Relaxed point defects in KNa3Al4Se6 (C2/m)

Each is one defect in a periodic cell, named by the atoms that it adds and removes. Nearby atoms may have rearranged, and its site needn't be the most stable one. Unless it was free, the lattice is the bulk crystal's, which may come from another functional.

One Al vacancy (Al15K4Na12Se24, charge -1), relaxed in r2SCAN+rVV10:
55
Lattice="5.7443 -5.9565 -8.4493 5.7443 5.9565 -8.4493 8.0192 -5.9565 8.4568" pbc="T T T"
Na 10.255 -1.848 -12.624
Se 11.415 -3.812 -10.882
Se 7.976 2.171 -10.802
Se 11.635 0.025 -10.749
Se 7.807 -2.152 -10.207
Al 12.621 -2.014 -9.754
Al 9.279 -4.001 -9.717
Al 16.01 -4.022 -9.691
K 12.624 -5.866 -8.451
K 9.308 0.098 -8.417
Al 9.256 -4.025 -7.197
Al 15.984 -4.001 -7.175
Al 5.75 2.047 -7.2
Al 12.601 -2.011 -7.145
Se 6.917 -3.723 -6.679
Se 6.625 -0.129 -6.648
Se 10.209 -5.989 -6.06
Se 16.994 -5.972 -6.088
Se 10.413 -2.152 -6.111
Se 7.013 3.811 -6.055
Se 13.83 -3.815 -6.043
Na 4.557 -0.128 -4.56
Na 4.726 -3.94 -4.546
Na 7.921 -1.877 -4.542
Na 7.992 -5.963 -4.273
Na 15.013 -1.839 -4.311
Na 8.031 1.816 -4.285
Na 11.528 0.011 -4.16
Na 11.494 -4.157 -4.15
Na 11.571 -7.837 -3.908
Na 14.959 -6.096 -3.895
Se 9.04 -3.793 -2.417
Se 12.492 -2.134 -2.38
Se 2.513 -0.004 -2.363
Se 9.298 -0.018 -2.385
Se 9.086 -8.099 -2.301
Se 5.664 -2.093 -2.349
Se 12.593 -9.679 -1.791
Se 12.89 -6.071 -1.823
Al 6.883 -3.924 -1.304
Al 13.775 -3.902 -1.265
Al 3.462 -1.979 -1.293
Al 10.289 -1.989 -1.333
Al 13.761 -8.003 0.006
K 10.207 -5.861 -0.038
K 13.762 -0.229 0.004
Al 6.891 -3.926 1.301
Al 3.46 -1.987 1.326
Al 10.285 -1.98 1.285
Se 11.692 -8.111 1.793
Se 7.867 -5.938 2.294
Se 11.534 -3.797 2.306
Se 4.717 -3.801 2.385
Se 8.098 -2.106 2.373
Na 9.044 -3.93 4.554

One Al vacancy (Al15K4Na12Se24, charge -3), relaxed in r2SCAN+rVV10:
55
Lattice="5.7443 -5.9565 -8.4493 5.7443 5.9565 -8.4493 8.0192 -5.9565 8.4568" pbc="T T T"
Na 10.232 -1.908 -12.581
Se 11.482 -3.882 -10.797
Se 7.965 2.145 -10.759
Se 11.632 0.006 -10.733
Se 8.037 -2.16 -10.629
Al 16.055 -4.028 -9.751
Al 9.276 -3.956 -9.722
Al 12.633 -2.019 -9.748
K 9.139 -0.035 -8.43
Al 15.996 -3.942 -7.161
Al 12.598 -2.02 -7.162
Al 5.794 2.042 -7.156
Al 9.217 -4.027 -7.135
Se 7.051 -3.885 -6.226
Se 13.756 -3.9 -6.15
Se 6.754 0.098 -6.226
Se 10.409 2.11 -6.156
Se 10.299 -6.013 -6.126
Se 17 -5.967 -6.133
Se 10.426 -2.132 -6.107
Se 6.974 3.953 -6.146
Na 4.701 -3.999 -4.428
Na 7.955 -1.86 -4.406
Na 4.557 -0.114 -4.436
Na 8.02 -5.882 -4.318
Na 14.995 -1.918 -4.315
Na 7.993 1.879 -4.315
Na 11.488 0.055 -4.152
Na 11.535 -7.812 -4.059
Na 11.532 -4.071 -4.136
Na 14.954 -6.07 -4.015
Se 12.455 -9.844 -2.273
Se 9.086 -8.083 -2.306
Se 9.1 -3.843 -2.322
Se 5.664 -2.135 -2.31
Se 12.537 -2.009 -2.277
Se 9.215 -0.051 -2.317
Se 2.506 -0.005 -2.314
Se 12.764 -5.86 -2.223
Al 6.903 -3.964 -1.29
Al 13.731 -3.918 -1.277
Al 3.444 -1.995 -1.284
Al 10.306 -1.974 -1.301
Al 13.761 -7.956 -0.08
K 13.759 -11.804 0.003
K 10.393 -6.003 -0.002
K 6.871 -0.019 -0.007
Al 6.876 -3.963 1.287
Al 3.446 -1.968 1.301
Al 10.308 -1.997 1.284
Se 11.446 -8.114 2.248
Se 7.878 -5.96 2.267
Se 11.541 -3.815 2.297
Se 8.102 -2.142 2.334
Na 9.073 -4.01 4.435

One Al vacancy (Al15K4Na12Se24, charge -2, atomic moments summing to 0.5 μB), loosely relaxed in r2SCAN+rVV10:
55
Lattice="5.7443 -5.9565 -8.4493 5.7443 5.9565 -8.4493 8.0192 -5.9565 8.4568" pbc="T T T"
Na 10.187 -1.876 -12.555
Se 11.446 -3.848 -10.845
Se 7.972 2.161 -10.779
Se 11.635 0.01 -10.744
Se 7.917 -2.171 -10.409
Al 12.633 -2.021 -9.752
Al 9.289 -4.003 -9.706
Al 16.001 -4.025 -9.712
K 12.621 -5.925 -8.456
K 9.237 0.031 -8.414
Al 9.257 -4.027 -7.155
Al 15.976 -3.982 -7.163
Al 5.777 2.074 -7.164
Al 12.593 -2.023 -7.147
Se 6.993 -3.794 -6.477
Se 6.69 0.011 -6.433
Se 10.27 -6.008 -6.082
Se 16.99 -5.977 -6.107
Se 13.78 -3.872 -6.089
Se 10.425 -2.143 -6.09
Se 10.436 2.128 -6.102
Se 6.998 3.91 -6.085
Na 4.718 -3.98 -4.491
Na 7.94 -1.866 -4.474
Na 4.561 -0.126 -4.498
Na 7.964 -5.844 -4.358
Na 15.081 -1.9 -4.383
Na 7.98 1.823 -4.341
Na 11.536 -4.136 -4.111
Na 11.543 0.092 -4.108
Na 11.546 -7.827 -3.99
Na 14.943 -6.075 -3.963
Se 9.072 -3.823 -2.371
Se 9.252 -0.038 -2.363
Se 9.082 -8.094 -2.316
Se 5.666 -2.123 -2.328
Se 12.511 -2.061 -2.337
Se 2.508 -0.013 -2.339
Se 12.518 -9.745 -2.001
Se 12.836 -5.958 -2.002
Al 6.894 -3.954 -1.295
Al 13.759 -3.882 -1.258
Al 3.457 -1.989 -1.282
Al 10.295 -1.98 -1.32
Al 13.779 -7.986 -0.141
K 10.279 -5.931 -0.013
K 13.759 -0.081 0.012
Al 6.881 -3.954 1.297
Al 3.455 -1.976 1.324
Al 10.292 -1.993 1.285
Se 11.576 -8.125 2
Se 7.869 -5.956 2.291
Se 11.535 -3.799 2.311
Se 8.096 -2.131 2.355
Na 9.055 -3.988 4.483

One Se vacancy (Al16K4Na12Se23, charge -2), relaxed in r2SCAN+rVV10:
55
Lattice="5.7443 -5.9565 -8.4493 5.7443 5.9565 -8.4493 8.0192 -5.9565 8.4568" pbc="T T T"
Na 10.468 -2.028 -12.415
Se 7.934 2.038 -10.773
Se 11.374 -4.218 -10.734
Se 7.959 -2.204 -10.695
Al 12.407 -0.984 -10.022
Al 9.249 -4.13 -9.772
Al 16.006 -3.822 -9.753
K 9.328 -0.038 -8.538
Al 12.53 -1.734 -7.466
Al 9.182 -3.976 -7.208
Al 16.03 -3.9 -7.205
Al 5.712 -1.998 -7.16
Al 5.728 1.997 -7.149
Se 13.749 -3.705 -6.406
Se 10.154 -5.975 -6.155
Se 17.038 -5.907 -6.193
Se 10.394 -2.121 -6.19
Se 6.761 -0.006 -6.196
Se 10.452 2.109 -6.193
Se 6.975 3.835 -6.153
Se 6.965 -3.832 -6.143
Na 11.556 -4.027 -4.299
Na 14.853 -1.933 -4.273
Na 11.357 -7.808 -4.181
Na 14.964 -5.973 -4.166
Na 7.976 -5.916 -4.193
Na 4.638 -4.26 -4.203
Na 8.004 -1.848 -4.199
Na 11.417 -0.004 -4.246
Na 4.639 -0.153 -4.12
Na 7.906 1.99 -4.059
Se 9.231 -3.775 -2.43
Se 12.49 -9.774 -2.333
Se 9.055 -7.914 -2.278
Se 12.755 -5.949 -2.262
Se 5.684 -2.474 -2.259
Se 2.364 -0.152 -2.277
Se 9.327 0.055 -2.263
Se 12.571 -2.078 -2.235
Al 13.747 -7.974 -1.279
Al 13.757 -3.965 -1.253
Al 3.48 -2.103 -1.302
Al 10.307 -1.975 -1.274
Al 7.149 -4.317 -1.184
K 13.753 -11.858 0.017
K 10.227 -5.905 0.033
K 6.87 -0.212 -0.016
Al 7.027 -3.864 1.339
Al 3.445 -2.029 1.267
Al 10.275 -1.972 1.321
Se 11.545 -3.801 2.339
Se 11.545 -8.081 2.369
Se 7.867 -5.919 2.408
Se 8.16 -2.035 2.525
Na 9.19 -4.125 4.287

One Se vacancy (Al16K4Na12Se23, charge -4), loosely relaxed in r2SCAN+rVV10:
55
Lattice="5.7443 -5.9565 -8.4493 5.7443 5.9565 -8.4493 8.0192 -5.9565 8.4568" pbc="T T T"
Na 10.302 -1.991 -12.594
Se 11.409 -4.02 -10.79
Se 11.591 -0.233 -10.783
Se 7.907 2.07 -10.797
Se 7.994 -2.197 -10.71
Se 14.863 -2.218 -10.72
Al 12.566 -2.093 -9.778
Al 9.218 -4.12 -9.744
Al 16.125 -4.021 -9.707
K 9.389 0.195 -8.513
K 12.709 -5.695 -8.384
Al 9.196 -4.029 -7.161
Al 12.7 -2.028 -7.175
Al 16.109 -4.034 -7.121
Al 5.767 -2.035 -7.142
Al 5.71 1.998 -7.127
Se 17.108 -6.04 -6.176
Se 10.426 -2.149 -6.214
Se 6.745 -0.025 -6.166
Se 6.983 -3.872 -6.136
Se 13.911 -3.91 -6.071
Se 10.079 -5.965 -6.011
Se 6.835 3.778 -5.924
Na 11.499 0.027 -4.358
Na 11.482 -7.828 -4.185
Na 14.948 -6.031 -4.206
Na 11.544 -4.016 -4.189
Na 14.923 -1.868 -4.243
Na 8.067 1.806 -4.214
Na 8.129 -2.055 -4.107
Na 8.04 -5.86 -3.98
Na 4.649 -4.152 -3.951
Na 4.813 -0.4 -3.903
Se 9.379 -3.945 -2.373
Se 12.596 -9.831 -2.261
Se 2.436 -0.081 -2.299
Se 9.416 -0.021 -2.316
Se 12.767 -6.004 -2.199
Se 12.646 -2.031 -2.236
Al 6.088 -2.398 -1.836
Al 13.804 -3.947 -1.263
Al 10.359 -2.107 -1.336
Al 13.815 -7.984 -1.243
Al 3.672 -2.094 -1.184
K 10.143 -5.938 0.005
K 0.167 -0.102 0.053
Al 6.257 -3.057 0.53
Al 10.254 -2.046 1.236
Al 3.254 -1.963 1.32
Se 8.052 -2.15 2.235
Se 7.865 -6.048 2.253
Se 11.483 -3.907 2.3
Se 4.647 -3.722 2.323
Se 11.594 -8.144 2.355
Na 9.132 -4.185 4.128

One Se vacancy (Al16K4Na12Se23, charge -1, atomic moments summing to 0.3 μB), loosely relaxed in r2SCAN+rVV10:
55
Lattice="5.7443 -5.9565 -8.4493 5.7443 5.9565 -8.4493 8.0192 -5.9565 8.4568" pbc="T T T"
Na 10.357 -1.925 -12.595
Se 7.944 2.053 -10.781
Se 11.43 -3.813 -10.691
Se 7.946 -2.147 -10.735
Al 12.508 -1.265 -9.89
Al 9.245 -4.002 -9.75
Al 16.026 -3.879 -9.743
K 5.755 -5.925 -8.459
K 9.284 -0.031 -8.491
Al 12.57 -1.833 -7.321
Al 9.172 -3.96 -7.182
Al 16.041 -3.914 -7.185
Al 5.722 -1.992 -7.151
Al 5.733 1.999 -7.147
Se 13.778 -3.773 -6.314
Se 10.159 -5.97 -6.175
Se 17.039 -5.933 -6.172
Se 6.759 -0.001 -6.165
Se 6.954 -3.846 -6.133
Se 10.399 -2.124 -6.149
Se 10.411 2.096 -6.15
Se 6.96 3.848 -6.133
Na 4.58 -4.123 -4.256
Na 11.516 -4.052 -4.263
Na 11.403 -7.822 -4.204
Na 14.877 -5.978 -4.239
Na 8.016 -5.932 -4.189
Na 8.023 -1.892 -4.192
Na 14.887 -1.916 -4.238
Na 11.428 -0.007 -4.218
Na 4.703 -0.002 -4.093
Na 7.974 1.944 -4.131
Se 9.195 -3.829 -2.375
Se 12.508 -9.778 -2.319
Se 9.066 -7.969 -2.291
Se 12.746 -5.951 -2.261
Se 12.569 -2.095 -2.267
Se 2.484 -0.076 -2.278
Se 9.317 0.029 -2.268
Se 5.698 -2.459 -2.235
Al 13.748 -7.957 -1.271
Al 7.055 -4.437 -1.256
Al 13.766 -3.968 -1.26
Al 3.481 -2.099 -1.288
Al 10.324 -1.991 -1.285
K 6.838 -0.092 -0.055
K 10.252 -5.935 0.033
Al 6.923 -3.988 1.291
Al 3.43 -2.028 1.282
Al 10.297 -1.993 1.292
Se 11.539 -8.06 2.348
Se 11.538 -3.83 2.324
Se 8.103 -2.101 2.344
Se 7.87 -5.949 2.416
Na 9.17 -4.096 4.256

One Se vacancy (Al16K4Na12Se23, charge -3, atomic moments summing to 0.3 μB), relaxed in r2SCAN+rVV10:
55
Lattice="5.7443 -5.9565 -8.4493 5.7443 5.9565 -8.4493 8.0192 -5.9565 8.4568" pbc="T T T"
Na 10.292 -1.931 -12.571
Se 11.419 -4.003 -10.798
Se 11.582 -0.121 -10.757
Se 7.925 2.077 -10.814
Se 7.983 -2.19 -10.715
Al 9.223 -4.092 -9.761
Al 12.556 -2.051 -9.834
Al 16.103 -3.999 -9.721
K 9.271 0.127 -8.494
K 12.647 -5.869 -8.365
Al 12.584 -1.954 -7.279
Al 9.199 -4.014 -7.182
Al 5.756 -2.01 -7.153
Al 16.098 -3.966 -7.144
Al 5.715 2.02 -7.108
Se 17.079 -5.97 -6.165
Se 6.979 -3.869 -6.178
Se 10.392 -2.128 -6.186
Se 6.736 -0.021 -6.157
Se 10.107 -5.973 -6.08
Se 13.878 -3.737 -6.136
Se 10.343 2.199 -6.097
Se 6.837 3.795 -5.882
Na 11.457 0.054 -4.349
Na 11.47 -7.834 -4.212
Na 14.926 -5.978 -4.22
Na 11.524 -4.041 -4.199
Na 14.933 -1.825 -4.238
Na 8.068 1.803 -4.198
Na 4.657 -4.163 -4.109
Na 8.053 -5.833 -4.006
Na 8.074 -2.125 -4.024
Na 4.957 -0.51 -3.796
Se 12.582 -9.823 -2.284
Se 9.116 -8.137 -2.283
Se 9.426 -3.964 -2.308
Se 12.664 -2.02 -2.299
Se 2.493 -0.082 -2.336
Se 9.377 -0.025 -2.277
Se 12.799 -5.979 -2.24
Al 6.061 -2.753 -1.632
Al 13.795 -7.974 -1.26
Al 13.818 -3.918 -1.267
Al 10.398 -2.089 -1.33
Al 3.588 -2.121 -1.167
K 10.312 -5.994 0.002
K 0.158 -0.12 0.037
Al 6.593 -3.6 0.83
Al 10.307 -2.016 1.245
Al 3.223 -1.988 1.345
Se 7.691 -5.772 1.953
Se 11.496 -3.873 2.31
Se 8.1 -2.103 2.282
Se 11.585 -8.103 2.374
Na 9.165 -4.13 4.144

One interstitial K atom (Al16K5Na12Se24, charge +1), relaxed in r2SCAN+rVV10:
57
Lattice="5.7443 -5.9565 -8.4493 5.7443 5.9565 -8.4493 8.0192 -5.9565 8.4568" pbc="T T T"
Na 10.19 -1.927 -12.677
Se 11.327 -3.843 -10.817
Se 7.884 -2.132 -10.755
Se 7.88 2.132 -10.783
Se 14.698 -2.2 -10.735
Se 11.339 0.004 -10.528
Al 9.139 -3.982 -9.765
Al 16.029 -4.003 -9.745
Al 12.467 -2.01 -9.71
K 8.941 -0.003 -8.41
Al 16.06 -3.969 -7.191
Al 9.145 -3.949 -7.204
Al 12.551 -1.987 -7.177
Al 5.607 -1.934 -7.245
Al 5.617 1.928 -7.244
Se 6.874 -3.759 -6.319
Se 6.872 3.746 -6.292
Se 10.152 -5.962 -6.15
Se 17.07 -5.96 -6.179
Se 13.833 -3.845 -6.224
Se 10.326 -2.09 -6.166
Se 6.613 -0.005 -6.17
Se 10.324 2.081 -6.194
Na 11.669 -8.075 -4.45
K 7.549 -5.959 -4.388
Na 11.692 -3.844 -4.439
Na 14.928 -5.958 -4.288
Na 7.932 -1.865 -4.295
Na 14.872 -1.86 -4.25
Na 11.372 -0.001 -4.256
Na 7.942 1.858 -4.285
Na 4.457 -4.038 -4.212
Na 4.503 0.001 -4.229
Na 10.182 -5.956 -3.185
Se 12.47 -9.817 -2.36
Se 12.763 -5.959 -2.436
Se 8.948 -3.751 -2.315
Se 5.583 -2.106 -2.342
Se 12.47 -2.099 -2.336
Se 2.361 0.002 -2.311
Se 9.24 0.004 -2.307
Al 13.675 -7.966 -1.342
Al 13.686 -3.956 -1.339
Al 6.735 -3.947 -1.258
Al 3.379 -1.981 -1.32
Al 10.269 -1.958 -1.3
K 13.708 -0.004 -0.057
K 6.797 0 -0.04
K 10.243 -5.97 0.118
Al 3.385 -2.01 1.24
Al 6.82 -3.966 1.274
Al 10.301 -1.986 1.253
Se 11.47 -8.072 2.316
Se 7.801 -5.958 2.293
Se 11.462 -3.853 2.284
Se 8.089 -2.114 2.252
Na 9.13 -4.091 4.205

One interstitial Al atom (Al17K4Na12Se24, charge +1), loosely relaxed in r2SCAN+rVV10:
57
Lattice="5.7443 -5.9565 -8.4493 5.7443 5.9565 -8.4493 8.0192 -5.9565 8.4568" pbc="T T T"
Na 10.303 -1.859 -12.678
Se 7.88 2.256 -10.942
Se 11.392 -3.817 -10.777
Se 7.943 -2.129 -10.788
Se 11.668 0.013 -10.778
Al 16.08 -3.956 -9.72
Al 9.2 -3.936 -9.723
Al 12.643 -1.997 -9.734
K 12.671 -5.923 -8.456
K 9.601 -0.662 -8.437
Al 8.037 1.934 -8.357
Al 16.077 -3.951 -7.15
Al 9.203 -3.948 -7.126
Al 5.729 -2.008 -7.149
Al 12.625 -2.027 -7.131
Al 5.669 1.984 -7.123
Se 10.219 -5.961 -6.187
Se 6.954 3.864 -6.163
Se 17.058 -5.949 -6.135
Se 6.988 -3.839 -6.133
Se 13.869 -3.847 -6.127
Se 6.704 -0.011 -6.126
Se 10.433 2.125 -6.12
Se 10.49 -2.237 -5.943
Na 4.649 -4.071 -4.255
Na 14.861 -1.754 -4.307
Na 11.478 -7.835 -4.198
Na 14.884 -5.991 -4.232
Na 8.079 -5.932 -4.213
Na 8.042 -1.864 -4.217
Na 4.557 0.013 -4.212
Na 11.46 0.039 -4.218
Na 8.028 1.886 -4.221
Na 11.52 -4.144 -4.141
Se 12.539 -9.78 -2.31
Se 9.102 -8.066 -2.291
Se 9.099 -3.818 -2.306
Se 5.667 -2.086 -2.3
Se 12.511 -2.052 -2.283
Se 9.31 0.031 -2.3
Se 2.4 0.054 -2.256
Se 12.758 -5.96 -2.238
Al 3.473 -1.9 -1.35
Al 13.781 -7.97 -1.254
Al 6.896 -3.956 -1.283
Al 13.662 -3.916 -1.336
Al 10.282 -1.958 -1.278
K 13.715 -11.853 0.028
K 10.285 -5.969 0.006
Al 6.881 -3.932 1.278
Al 3.481 -1.978 1.313
Al 10.275 -1.951 1.284
Se 11.547 -8.063 2.332
Se 7.852 -5.944 2.268
Se 11.492 -3.83 2.282
Se 8.079 -2.1 2.33
Na 9.12 -4.067 4.217

One interstitial Al atom (Al17K4Na12Se24, charge +3), relaxed in r2SCAN+rVV10:
57
Lattice="5.7443 -5.9565 -8.4493 5.7443 5.9565 -8.4493 8.0192 -5.9565 8.4568" pbc="T T T"
Na 10.243 -1.858 -12.605
Se 11.726 -0.028 -10.864
Se 11.361 -3.846 -10.776
Se 7.903 -2.217 -10.823
Se 8.034 1.966 -9.831
Al 9.16 -4.018 -9.74
Al 16.079 -3.967 -9.695
Al 12.649 -2.026 -9.743
K 9.586 -0.658 -8.656
K 12.668 -5.884 -8.473
Al 8.057 1.904 -7.407
Al 5.747 -2.095 -7.227
Al 9.227 -3.907 -7.132
Al 16.085 -3.95 -7.126
Al 12.621 -2.022 -7.141
Al 5.248 2.015 -7.113
Se 6.782 0.143 -6.301
Se 10.22 2.106 -6.305
Se 7.01 3.771 -6.293
Se 17.009 -5.979 -6.092
Se 7.024 -3.813 -6.109
Se 13.896 -3.808 -6.075
Se 10.347 -5.786 -5.996
Se 10.447 -2.117 -6.027
Na 14.794 -6.067 -4.278
Na 4.703 -4.129 -4.293
Na 14.908 -1.777 -4.29
Na 8.1 -1.873 -4.178
Na 4.556 0.002 -4.172
Na 11.473 -0.02 -4.176
Na 11.428 -7.798 -4.128
Na 8.19 -5.901 -4.142
Na 11.561 -3.981 -4.104
Na 7.966 1.875 -4.034
Se 5.649 -2.134 -2.376
Se 12.496 -9.787 -2.342
Se 9.109 -8.088 -2.279
Se 9.151 -3.835 -2.289
Se 2.368 -0.06 -2.262
Se 12.773 -5.955 -2.249
Se 12.602 -2.051 -2.235
Se 9.345 -0.007 -2.247
Al 6.905 -3.98 -1.379
Al 13.76 -7.988 -1.314
Al 13.531 -3.957 -1.161
Al 10.332 -1.994 -1.236
Al 3.585 -1.825 -1.208
K 13.675 -11.799 0.029
K 10.278 -6.002 0.024
Al 6.89 -4.007 1.161
Al 10.193 -1.978 1.335
Al 3.685 -1.613 1.301
Se 7.81 -5.936 2.275
Se 7.924 -2.126 2.275
Se 11.621 -8.063 2.358
Se 11.291 -3.848 2.535
Na 8.958 -4.099 4.262

One interstitial Al atom (Al17K4Na12Se24, charge -1), relaxed in r2SCAN+rVV10:
57
Lattice="5.7443 -5.9565 -8.4493 5.7443 5.9565 -8.4493 8.0192 -5.9565 8.4568" pbc="T T T"
Na 10.274 -1.894 -12.63
Se 8.006 2.175 -11.011
Se 11.742 0.016 -10.784
Se 11.434 -3.835 -10.748
Se 8.009 -2.116 -10.702
Al 9.223 -3.999 -9.716
Al 16.117 -3.964 -9.696
Al 12.659 -1.993 -9.727
K 9.551 -0.17 -8.468
Al 7.22 1.717 -7.503
Al 9.215 -4.077 -7.151
Al 12.621 -2.016 -7.155
Al 16.1 -3.947 -7.134
Al 5.842 -2.017 -7.088
Se 10.144 -6.125 -6.233
Se 13.862 -3.851 -6.18
Se 17.047 -5.921 -6.106
Se 7.005 -3.938 -6.127
Se 10.434 -2.232 -6.101
Se 6.815 3.824 -6.117
Se 10.503 2.077 -5.992
Se 6.858 -0.151 -5.941
Na 11.502 -4.201 -4.269
Na 14.958 -1.816 -4.316
Na 11.489 -7.789 -4.176
Na 8.123 -5.98 -4.228
Na 14.911 -5.955 -4.192
Na 4.664 -4.083 -4.246
Na 8.158 -1.974 -4.163
Na 4.606 0.039 -4.242
Na 11.502 -0.037 -4.226
Na 8.059 1.831 -4.145
Se 12.575 -2.146 -2.515
Se 12.576 -9.718 -2.273
Se 9.133 -8.077 -2.268
Se 5.734 -2.121 -2.332
Se 2.487 -0.016 -2.296
Se 12.824 -5.922 -2.184
Se 9.198 -3.873 -2.231
Se 9.42 -0.009 -2.242
Al 3.484 -2.069 -1.352
Al 6.961 -3.938 -1.255
Al 13.89 -3.891 -1.313
Al 13.837 -7.91 -1.199
Al 10.49 -2.015 -1.199
K 13.782 -11.772 -0.058
K 6.916 -0.052 -0.005
K 10.403 -5.963 0.066
Al 12.828 -2.827 0.901
Al 3.358 -2.33 1.188
Al 6.899 -3.924 1.336
Al 10.28 -1.975 1.338
Se 11.613 -8.073 2.327
Se 7.901 -5.969 2.258
Se 8.031 -2.067 2.386
Se 11.329 -3.895 2.497
Na 9.085 -4.053 4.299

One interstitial Al atom (Al17K4Na12Se24, charge -3), loosely relaxed in r2SCAN+rVV10:
57
Lattice="5.7443 -5.9565 -8.4493 5.7443 5.9565 -8.4493 8.0192 -5.9565 8.4568" pbc="T T T"
Na 10.032 -2.004 -12.502
Se 7.963 2.079 -10.95
Se 11.377 -3.946 -10.727
Se 14.771 -2.128 -10.653
Se 11.638 -0.001 -10.747
Se 7.921 -2.279 -10.631
Al 16.039 -3.959 -9.689
Al 12.491 -2.051 -9.709
Al 9.272 -4.348 -9.518
K 9.16 0.026 -8.469
K 5.839 -5.966 -8.336
Al 9.229 -6.36 -7.864
Al 8.273 3.282 -7.432
Al 5.734 -1.987 -7.163
Al 16.023 -3.964 -7.143
Al 9.359 -3.61 -7.091
Al 12.515 -1.897 -7.146
Al 5.903 2.046 -7.127
Se 16.998 -5.988 -6.161
Se 7.031 -3.769 -6.174
Se 13.792 -3.775 -6.199
Se 6.748 -0.039 -6.148
Se 10.287 2.277 -6.1
Se 10.441 -5.525 -5.911
Se 10.469 -1.762 -5.868
Se 6.591 3.772 -5.561
Na 8.046 -5.988 -4.375
Na 4.611 -4.203 -4.322
Na 14.867 -1.887 -4.298
Na 4.566 0.055 -4.308
Na 11.375 -7.718 -4.223
Na 14.889 -5.987 -4.187
Na 8.103 -1.892 -4.231
Na 11.534 0.234 -4.19
Na 11.583 -3.836 -4.077
Na 8.024 1.799 -4.146
Se 5.769 -2.201 -2.648
Se 2.358 -0.09 -2.554
Se 12.487 -9.762 -2.27
Se 12.776 -5.932 -2.304
Se 9.134 -3.864 -2.246
Se 12.599 -2.023 -2.158
Se 9.333 -0.011 -2.239
Al 3.626 -1.949 -1.438
Al 13.75 -7.919 -1.27
Al 6.848 -3.909 -1.33
Al 13.898 -3.932 -1.198
Al 10.341 -2.005 -1.228
K 10.402 -5.991 -0.007
K 6.832 -0.106 -0.035
Al 6.688 -3.835 1.26
Al 10.252 -2.059 1.319
Se 7.866 -5.828 2.145
Se 11.538 -8.117 2.324
Se 11.44 -3.908 2.261
Se 8.026 -2.081 2.342
Na 9.163 -4.065 4.204

One interstitial Al atom (Al17K4Na12Se24, charge +2, atomic moments summing to 0.5 μB), loosely relaxed in r2SCAN+rVV10:
57
Lattice="5.7443 -5.9565 -8.4493 5.7443 5.9565 -8.4493 8.0192 -5.9565 8.4568" pbc="T T T"
Na 10.285 -1.86 -12.663
Se 11.394 -3.831 -10.793
Se 7.936 -2.141 -10.802
Se 11.678 0.002 -10.787
Se 7.968 2.102 -10.786
Al 9.21 -3.931 -9.736
Al 16.084 -3.947 -9.72
Al 12.647 -2.009 -9.744
K 12.721 -5.887 -8.457
K 9.519 -0.534 -8.469
Al 7.903 2.183 -8.285
Al 5.733 -2.035 -7.172
Al 9.2 -3.915 -7.149
Al 16.084 -3.945 -7.14
Al 12.633 -2.026 -7.137
Al 5.608 1.985 -7.072
Se 10.355 2.062 -6.255
Se 10.256 -5.933 -6.216
Se 6.781 0.019 -6.247
Se 6.958 3.86 -6.164
Se 17.045 -5.961 -6.128
Se 7.006 -3.826 -6.117
Se 13.886 -3.832 -6.099
Se 10.48 -2.206 -5.985
Na 4.689 -4.092 -4.264
Na 14.887 -1.802 -4.256
Na 11.447 -7.866 -4.224
Na 14.854 -6.028 -4.249
Na 8.112 -5.911 -4.2
Na 8.07 -1.854 -4.215
Na 4.594 0 -4.219
Na 11.454 0.02 -4.225
Na 8.029 1.877 -4.195
Na 11.525 -4.106 -4.142
Se 12.523 -9.783 -2.348
Se 9.104 -8.074 -2.312
Se 9.122 -3.824 -2.324
Se 5.687 -2.086 -2.259
Se 9.33 0.03 -2.302
Se 12.739 -5.964 -2.206
Se 12.54 -2.059 -2.234
Se 2.405 0.025 -2.237
Al 3.499 -1.9 -1.363
Al 13.775 -8.004 -1.271
Al 6.928 -3.984 -1.293
Al 13.649 -3.944 -1.34
Al 10.273 -1.965 -1.274
K 13.693 -11.796 0.032
K 10.238 -6.01 0.008
Al 6.9 -3.971 1.254
Al 10.24 -1.938 1.28
Al 3.514 -1.914 1.356
Se 7.848 -5.956 2.298
Se 11.454 -3.851 2.264
Se 8.043 -2.118 2.329
Se 11.575 -8.064 2.358
Na 9.092 -4.077 4.231

One interstitial Al atom (Al17K4Na12Se24, charge -2, atomic moments summing to 0.3 μB), loosely relaxed in r2SCAN+rVV10:
57
Lattice="5.7443 -5.9565 -8.4493 5.7443 5.9565 -8.4493 8.0192 -5.9565 8.4568" pbc="T T T"
Na 10.27 -1.866 -12.608
Se 8.088 2.126 -11.135
Se 11.743 0.023 -10.782
Se 11.438 -3.829 -10.728
Se 8.026 -2.092 -10.674
Al 9.21 -4.008 -9.727
Al 16.128 -3.96 -9.681
Al 12.662 -1.98 -9.719
K 9.542 -0.106 -8.466
Al 7.075 1.643 -7.504
Al 9.207 -4.106 -7.17
Al 12.618 -2.013 -7.155
Al 16.111 -3.933 -7.133
Al 5.863 -1.984 -7.076
Se 10.111 -6.154 -6.261
Se 6.987 -3.963 -6.166
Se 13.867 -3.847 -6.187
Se 17.068 -5.922 -6.145
Se 10.417 -2.24 -6.137
Se 6.779 3.745 -6.067
Se 10.473 2.08 -5.976
Se 6.928 -0.212 -5.849
Na 8.101 -6.018 -4.254
Na 11.48 -4.227 -4.299
Na 4.715 -4.06 -4.279
Na 14.961 -1.809 -4.327
Na 4.623 0.068 -4.26
Na 14.935 -5.974 -4.224
Na 11.481 -0.007 -4.238
Na 11.48 -7.775 -4.143
Na 8.175 -2.024 -4.11
Na 8.064 1.817 -4.107
Se 12.532 -2.129 -2.637
Se 5.726 -2.112 -2.302
Se 2.499 -0.017 -2.347
Se 12.601 -9.679 -2.212
Se 9.144 -8.061 -2.238
Se 12.891 -5.836 -2.217
Se 9.197 -3.892 -2.201
Se 9.448 -0.014 -2.204
Al 3.405 -2.116 -1.367
Al 14.012 -3.703 -1.342
Al 13.848 -7.81 -1.186
Al 6.952 -3.925 -1.24
Al 10.562 -2.061 -1.165
K 6.918 -0.062 0.003
K 10.509 -5.88 0.089
Al 12.813 -2.964 0.85
Al 3.233 -2.43 1.152
Al 10.255 -1.983 1.346
Al 6.869 -3.909 1.351
Se 7.896 -5.957 2.244
Se 11.621 -8.051 2.321
Se 7.986 -2.055 2.415
Se 11.272 -3.828 2.599
Na 9.044 -4.029 4.335
K 8.084 -5.94 8.352
